Relaxed structures: Ti2Ru6C

In Ti2Ru6C, every Ti atom was replaced by Sc or Zr. Each began in the structure of Ti2Ru6C, and the atoms and the lattice relaxed within its symmetry.

Ti2Ru6C (Fm-3m), relaxed in LDA (Quantum ESPRESSO):
{"group": "Fm-3m", "cell": {"a": 7.716}, "sites": [["C", "4a", 0, 0, 0], ["Ru", "24e", 0, 0, 0.2592], ["Ti", "8c", 0.25, 0.25, 0.25]]}

Ti2Ru6C (Fm-3m), relaxed in mBEEF (VASP):
{"group": "Fm-3m", "cell": {"a": 7.77}, "sites": [["C", "4a", 0, 0, 0], ["Ru", "24e", 0, 0, 0.2593], ["Ti", "8c", 0.25, 0.25, 0.25]]}

Sc2Ru6C (Fm-3m), relaxed in PBEsol (GPAW):
{"group": "Fm-3m", "cell": {"a": 7.893}, "sites": [["C", "4a", 0, 0, 0], ["Ru", "24e", 0, 0, 0.2599], ["Sc", "8c", 0.25, 0.25, 0.25]]}

Sc2Ru6C (Fm-3m), relaxed in LDA (Quantum ESPRESSO):
{"group": "Fm-3m", "cell": {"a": 7.837}, "sites": [["C", "4a", 0, 0, 0], ["Ru", "24e", 0, 0, 0.2597], ["Sc", "8c", 0.25, 0.25, 0.25]]}

Zr2Ru6C (Fm-3m), relaxed in PBEsol (GPAW):
{"group": "Fm-3m", "cell": {"a": 7.935}, "sites": [["C", "4a", 0, 0, 0], ["Ru", "24e", 0, 0, 0.2574], ["Zr", "8c", 0.25, 0.25, 0.25]]}

Zr2Ru6C (Fm-3m), relaxed in LDA (Quantum ESPRESSO):
{"group": "Fm-3m", "cell": {"a": 7.89}, "sites": [["C", "4a", 0, 0, 0], ["Ru", "24e", 0, 0, 0.2572], ["Zr", "8c", 0.25, 0.25, 0.25]]}

Zr2Ru6C (Fm-3m), relaxed in mBEEF (VASP):
{"group": "Fm-3m", "cell": {"a": 7.949}, "sites": [["C", "4a", 0, 0, 0], ["Ru", "24e", 0, 0, 0.257], ["Zr", "8c", 0.25, 0.25, 0.25]]}

Zr2Ru6C (Fm-3m), held on the lattice of Ti2Ru6C, relaxed in r2SCAN (VASP):
{"group": "Fm-3m", "cell": {"a": 7.818}, "sites": [["C", "4a", 0, 0, 0], ["Ru", "24e", 0, 0, 0.2578], ["Zr", "8c", 0.25, 0.25, 0.25]]}

Zr2Ru6C (Fm-3m), held on the lattice of Ti2Ru6C, relaxed in PBEsol (GPAW):
{"group": "Fm-3m", "cell": {"a": 7.765}, "sites": [["C", "4a", 0, 0, 0], ["Ru", "24e", 0, 0, 0.2582], ["Zr", "8c", 0.25, 0.25, 0.25]]}

Zr2Ru6C (Fm-3m), held on the lattice of Ti2Ru6C, relaxed in LDA (Quantum ESPRESSO):
{"group": "Fm-3m", "cell": {"a": 7.716}, "sites": [["C", "4a", 0, 0, 0], ["Ru", "24e", 0, 0, 0.2581], ["Zr", "8c", 0.25, 0.25, 0.25]]}
